Relaxed point defects in SrBa3C6 (Pm)

Each is one defect in a periodic cell, named by the atoms that it adds and removes. Nearby atoms may have rearranged, and its site needn't be the most stable one. Unless it was free, the lattice is the bulk crystal's, which may come from another functional.

N in place of one C atom (Ba15C29NSr5, charge +1), loosely relaxed in r2SCAN+rVV10:
50
Lattice="-7.7986 0 6.4413 7.0429 4.5102 6.8247 0.3779 9.0203 -6.633" pbc="T T T"
C 0.392 9.018 -6.396
N -0.186 9.005 -5.257
Ba 2.072 9.015 -3.605
Ba -1.754 9.03 -3.01
C 4.04 11.266 -1.979
C 0.531 4.513 -1.164
C 0.531 9.019 -1.224
Sr 1.881 6.775 -0.304
Sr 1.868 11.277 -0.299
C 0.068 9.01 0.027
C 0.058 4.479 0.082
Ba -1.873 2.24 0.227
Ba -1.83 6.743 0.218
Ba 5.548 11.277 0.409
C -0.476 4.441 1.301
C -0.448 9 1.254
C -4.185 6.755 1.809
C 3.255 6.739 2.036
C 3.237 11.298 2.015
Ba -5.712 4.513 2.867
C -3.956 2.25 3.136
Ba 1.693 4.517 3.099
C -3.959 6.77 3.116
Ba 1.716 9.009 3.052
C 3.465 2.255 3.337
C 3.477 6.761 3.342
C 3.475 11.29 3.318
Ba -2.123 4.521 3.592
Ba -2.113 9.019 3.559
Ba 5.308 9.033 3.777
C -3.779 6.787 4.434
C -3.76 2.262 4.453
C 3.672 11.294 4.635
C 3.664 6.778 4.661
C 0.148 9.031 5.441
C 0.128 4.517 5.502
Sr -5.86 2.341 6.162
Sr 1.49 6.77 6.342
Sr 1.569 11.205 6.321
C -0.324 9.042 6.688
C -0.323 4.517 6.755
Ba -2.224 6.767 6.839
Ba -2.206 2.26 6.864
C -0.855 9.056 7.91
C -0.855 4.517 7.977
C -4.565 2.264 8.473
C 2.85 6.731 8.658
Ba 1.323 4.505 9.728
Ba -2.51 4.513 10.227
C -0.237 4.521 12.302

N in place of one C atom (Ba15C29NSr5, atomic moments summing to 0.3 μB), loosely relaxed in r2SCAN+rVV10:
50
Lattice="-7.7986 0 6.4413 7.0429 4.5102 6.8247 0.3779 9.0203 -6.633" pbc="T T T"
C -0.041 8.965 -5.312
Ba 2.093 9.015 -3.495
Ba -1.757 9.016 -3.078
C 3.915 11.285 -2.018
C 0.513 4.52 -1.162
C 0.486 9.056 -1.163
Sr 1.88 6.777 -0.259
Sr 1.826 11.294 -0.208
C -7.36 9.018 -0.111
C 0.073 4.493 0.095
C 0.057 9.002 0.097
Ba -1.834 2.234 0.205
Ba -1.839 6.736 0.202
Ba 5.577 11.267 0.391
C -0.431 4.464 1.328
C -0.444 8.965 1.329
C -4.169 6.783 1.817
C 3.272 6.739 2.034
C 3.281 11.29 2.022
Ba -5.714 4.524 2.896
C -3.968 2.26 3.142
Ba 1.723 4.52 3.126
C -3.951 6.78 3.125
Ba 1.727 9.028 3.11
N 3.45 2.253 3.34
C 3.48 6.753 3.343
C 3.477 11.283 3.333
Ba -2.124 9.034 3.55
Ba -2.146 4.519 3.557
Ba 5.305 9.021 3.77
C -3.779 6.792 4.445
C -3.809 2.25 4.464
C 3.649 6.757 4.665
C 3.631 11.277 4.654
C 0.111 4.545 5.455
C 0.108 9.046 5.451
Sr -5.932 2.267 6.162
Sr 1.503 6.793 6.359
Sr 1.493 11.301 6.354
C -0.324 4.502 6.713
C -0.335 9.021 6.707
Ba -2.182 2.215 6.783
Ba -2.219 6.743 6.824
C -0.83 4.436 7.942
C -0.85 8.995 7.934
C -4.461 2.248 8.513
C 2.88 6.78 8.657
Ba 1.341 4.507 9.734
Ba -2.518 4.511 10.173
C -0.285 4.559 12.081
